Relaxed surfaces of AsTe3Y4 (R-3m)

Miller indices refer to the conventional cell with roughly a = 4.3 Å, c = 42.5 Å. A slab's termination, or an adsorbate's site, needn't be the most stable one. Unless it was free, the lattice is the bulk crystal's, which may come from another functional.

A (01-18) slab (3 As, 9 Te and 12 Y atoms), relaxed in RPBE:
24
Lattice="4.2985 0 0 0 17.5865 0 0 0 21.8055" pbc="T T F"
Te 2.149 2.524 7.503
Te 2.149 6.989 7.608
Te 2.149 15.609 7.614
As 2.149 11.287 7.811
Y 0 0.286 8.023
Y 0 4.745 8.011
Y 0 13.188 7.979
Y 0 9.338 8.138
Y 2.149 2.571 10.835
Te 0 0.388 10.903
Te 0 4.865 10.916
Y 2.149 7.24 10.939
As 0 9.181 10.903
Y 2.149 11.123 10.866
Te 0 13.498 10.889
Y 2.149 15.791 10.97
Y 0 9.025 13.668
Y 0 0.49 13.783
Y 0 5.174 13.827
Y 0 13.618 13.795
As 2.149 7.076 13.995
Te 2.149 2.754 14.191
Te 2.149 11.374 14.198
Te 2.149 15.839 14.303

A (01-18) slab with H added as an adsorbate (6 As, 1 H, 18 Te and 24 Y atoms), relaxed in RPBE with the first 30 atoms held:
49
Lattice="8.5969 0 0 0 17.5865 0 0 0 21.8055" pbc="T T F"
Te 2.149 2.524 6.253
Te 6.448 2.524 6.253
Te 2.149 6.989 6.358
Te 6.448 6.989 6.358
Te 2.149 15.609 6.364
Te 6.448 15.609 6.364
As 2.149 11.287 6.561
As 6.448 11.287 6.561
Y 0 13.188 6.729
Y 4.298 13.188 6.729
Y 0 0.286 6.773
Y 4.298 0.286 6.773
Y 0 4.745 6.761
Y 4.298 4.745 6.761
Y 0 9.338 6.888
Y 4.298 9.338 6.888
Y 2.149 2.571 9.585
Y 6.448 2.571 9.585
Y 2.149 11.123 9.616
Y 6.448 11.123 9.616
Te 0 13.498 9.639
Te 4.298 13.498 9.639
Te 0 0.388 9.653
Te 4.298 0.388 9.653
Te 0 4.865 9.666
Te 4.298 4.865 9.666
As 0 9.181 9.653
As 4.298 9.181 9.653
Y 2.149 15.791 9.72
Y 6.448 15.791 9.72
Y 2.151 7.236 9.681
Y 6.446 7.236 9.681
Y 0 9.018 12.42
Y 4.298 9.001 12.413
Y 0 0.493 12.537
Y 4.298 0.537 12.524
Y 0 5.166 12.584
Y 4.298 5.164 12.582
Y 4.298 13.598 12.56
As 2.147 7.058 12.734
As 6.45 7.058 12.734
Te 2.14 2.763 12.947
Te 6.457 2.763 12.947
Te 2.181 11.327 12.896
Te 6.416 11.327 12.896
Y 0 13.581 12.86
Te 2.178 15.866 12.984
Te 6.419 15.866 12.984
H 0 13.633 14.845

A (01-18) slab with H added as an adsorbate (6 As, 1 H, 18 Te and 24 Y atoms), relaxed in RPBE with the first 30 atoms held:
49
Lattice="8.5969 0 0 0 17.5865 0 0 0 21.8055" pbc="T T F"
Te 2.149 2.524 6.253
Te 6.448 2.524 6.253
Te 2.149 6.989 6.358
Te 6.448 6.989 6.358
Te 2.149 15.609 6.364
Te 6.448 15.609 6.364
As 2.149 11.287 6.561
As 6.448 11.287 6.561
Y 0 13.188 6.729
Y 4.298 13.188 6.729
Y 0 0.286 6.773
Y 4.298 0.286 6.773
Y 0 4.745 6.761
Y 4.298 4.745 6.761
Y 0 9.338 6.888
Y 4.298 9.338 6.888
Y 2.149 2.571 9.585
Y 6.448 2.571 9.585
Y 2.149 11.123 9.616
Y 6.448 11.123 9.616
Te 0 13.498 9.639
Te 4.298 13.498 9.639
Te 0 0.388 9.653
Te 4.298 0.388 9.653
Te 0 4.865 9.666
Te 4.298 4.865 9.666
As 0 9.181 9.653
As 4.298 9.181 9.653
Y 2.149 15.791 9.72
Y 6.448 15.791 9.72
Y 2.149 7.238 9.678
Y 6.448 7.244 9.686
Y 0.036 9.011 12.413
Y 4.263 9.011 12.413
Y 4.411 13.468 12.539
Y 8.484 13.468 12.539
Y 0.375 0.473 12.638
Y 3.923 0.473 12.638
Y 4.356 5.201 12.572
Y 8.54 5.201 12.572
As 2.149 7.062 12.727
Te 2.149 3.038 12.765
As 6.448 7.109 12.753
Te 6.448 2.62 12.883
Te 2.149 11.327 12.938
Te 2.149 15.448 12.903
Te 6.448 11.237 13.021
Te 6.448 15.879 12.988
H 2.149 0.458 13.836
